Relaxed crystal structures

Li2Zn3Ge3O4N4 (P-4), relaxed in HSE06:
{"group": "P-4", "cell": {"a": 4.507, "c": 8.704}, "sites": [["Zn", "1a", 0, 0, 0], ["Ge", "1c", 0.5, 0.5, 0], ["Zn", "2g", 0, 0.5, 0.2556], ["Ge", "2g", 0, 0.5, 0.7491], ["Li", "1b", 0, 0, 0.5], ["Li", "1d", 0.5, 0.5, 0.5], ["N", "4h", 0.2794, 0.2504, 0.1266], ["O", "4h", 0.2685, 0.7803, 0.3691]]}

Li2Zn3Ge3P4S4 (P-4), relaxed in HSE06:
{"group": "P-4", "cell": {"a": 5.418, "c": 10.942}, "sites": [["Zn", "1a", 0, 0, 0], ["Ge", "1c", 0.5, 0.5, 0], ["Zn", "2g", 0, 0.5, 0.2502], ["Ge", "2g", 0, 0.5, 0.7564], ["Li", "1b", 0, 0, 0.5], ["Li", "1d", 0.5, 0.5, 0.5], ["P", "4h", 0.2523, 0.2503, 0.1235], ["S", "4h", 0.2616, 0.7693, 0.3666]]}

Li6Zn3Ge3O4N4F4 (I-4), relaxed in HSE06:
{"group": "I-4", "cell": {"a": 4.486, "c": 25.631}, "sites": [["Zn", "2a", 0, 0, 0], ["Ge", "2b", 0, 0, 0.5], ["Zn", "4f", 0, 0.5, 0.0866], ["Ge", "4f", 0, 0.5, 0.9141], ["Li", "4e", 0, 0, 0.1716], ["Li", "4e", 0, 0, 0.3295], ["Li", "2c", 0, 0.5, 0.25], ["Li", "2d", 0, 0.5, 0.75], ["N", "8g", 0.28, 0.2498, 0.0432], ["O", "8g", 0.2659, 0.7793, 0.1259], ["F", "8g", 0.7519, 0.7446, 0.2106]]}

Na2Zn3Ge3P4S4 (P-4), relaxed in HSE06:
{"group": "P-4", "cell": {"a": 5.446, "c": 11.825}, "sites": [["Zn", "1a", 0, 0, 0], ["Ge", "1c", 0.5, 0.5, 0], ["Zn", "2g", 0, 0.5, 0.2294], ["Ge", "2g", 0, 0.5, 0.7749], ["Na", "1b", 0, 0, 0.5], ["Na", "1d", 0.5, 0.5, 0.5], ["P", "4h", 0.2533, 0.2498, 0.1137], ["S", "4h", 0.2612, 0.7701, 0.3375]]}

LiZnGaGeP2S2 (P-421m), relaxed in HSE06:
{"group": "P-42_1m", "cell": {"a": 5.421, "c": 10.964}, "sites": [["Ga", "2a", 0, 0, 0], ["Li", "2b", 0, 0, 0.5], ["Zn", "2c", 0, 0.5, 0.2513], ["Ge", "2c", 0, 0.5, 0.7553], ["P", "4e", 0.2489, 0.7489, 0.8749], ["S", "4e", 0.2657, 0.7657, 0.3674]]}

Li2Zn3Ge3O4N4 (P2221), relaxed in HSE06:
{"group": "P222_1", "cell": {"a": 4.509, "b": 17.394, "c": 4.507}, "sites": [["Zn", "2c", 0, 0.0652, 0.25], ["Ge", "2d", 0.5, 0.9384, 0.25], ["Li", "2c", 0, 0.8137, 0.25], ["Li", "2d", 0.5, 0.1865, 0.25], ["Zn", "2d", 0.5, 0.6912, 0.25], ["Ge", "2c", 0, 0.3109, 0.25], ["Zn", "2c", 0, 0.5627, 0.25], ["Ge", "2d", 0.5, 0.4362, 0.25], ["N", "2a", 0.2744, 0, 0], ["N", "2b", 0.2842, 0.5, 0], ["O", "4e", 0.2704, 0.1211, 0.5299], ["O", "4e", 0.78, 0.2518, 0.4815], ["N", "4e", 0.7507, 0.3732, 0.0293]]}

NaLiZn3Ge3P4S4 (P-4), relaxed in HSE06:
{"group": "P-4", "cell": {"a": 5.442, "c": 11.354}, "sites": [["Zn", "1a", 0, 0, 0], ["Ge", "1c", 0.5, 0.5, 0], ["Zn", "2g", 0, 0.5, 0.2396], ["Ge", "2g", 0, 0.5, 0.7658], ["Li", "1b", 0, 0, 0.5], ["Na", "1d", 0.5, 0.5, 0.5], ["P", "4h", 0.2543, 0.2514, 0.1186], ["S", "4h", 0.2486, 0.7831, 0.3512]]}

Li2CdZn2Ge3P4S4 (P-4), relaxed in HSE06:
{"group": "P-4", "cell": {"a": 5.506, "c": 10.929}, "sites": [["Cd", "1a", 0, 0, 0], ["Ge", "1c", 0.5, 0.5, 0], ["Zn", "2g", 0, 0.5, 0.2546], ["Ge", "2g", 0, 0.5, 0.7523], ["Li", "1b", 0, 0, 0.5], ["Li", "1d", 0.5, 0.5, 0.5], ["P", "4h", 0.2639, 0.2607, 0.1303], ["S", "4h", 0.2596, 0.7736, 0.3692]]}

LiZnGaGeP2S2 (P2), relaxed in HSE06:
{"group": "P2", "cell": {"a": 5.427, "b": 11.02, "c": 5.379, "beta": 89.76}, "sites": [["Zn", "1a", 0, 0, 0], ["Ge", "1d", 0.5, -0.0005, 0.5], ["Zn", "1b", 0, 0.2494, 0.5], ["Ge", "1c", 0.5, 0.2416, 0], ["Li", "1a", 0, 0.4982, 0], ["Li", "1d", 0.5, 0.4977, 0.5], ["Ga", "1b", 0, 0.7522, 0.5], ["Ga", "1c", 0.5, 0.753, 0], ["P", "2e", 0.2507, 0.1225, 0.2525], ["S", "2e", 0.2609, 0.364, 0.769], ["S", "2e", 0.7542, 0.632, 0.753], ["P", "2e", 0.2495, 0.8765, 0.7473]]}

LiZnGaGeP2S2 (P-4), relaxed in HSE06:
{"group": "P-4", "cell": {"a": 5.398, "c": 22.042}, "sites": [["Ga", "1a", 0, 0, 0], ["Ga", "1c", 0.5, 0.5, 0], ["Zn", "2g", 0, 0.5, 0.1231], ["Ge", "2g", 0, 0.5, 0.875], ["Ge", "2e", 0, 0, 0.2453], ["Zn", "2f", 0.5, 0.5, 0.2492], ["Li", "2g", 0, 0.5, 0.3745], ["Li", "2g", 0, 0.5, 0.6278], ["Ga", "1b", 0, 0, 0.5], ["Ga", "1d", 0.5, 0.5, 0.5], ["P", "4h", 0.2561, 0.247, 0.0625], ["P", "4h", 0.2511, 0.7492, 0.1858], ["S", "4h", 0.7693, 0.7601, 0.3066], ["S", "4h", 0.7479, 0.2497, 0.4403]]}
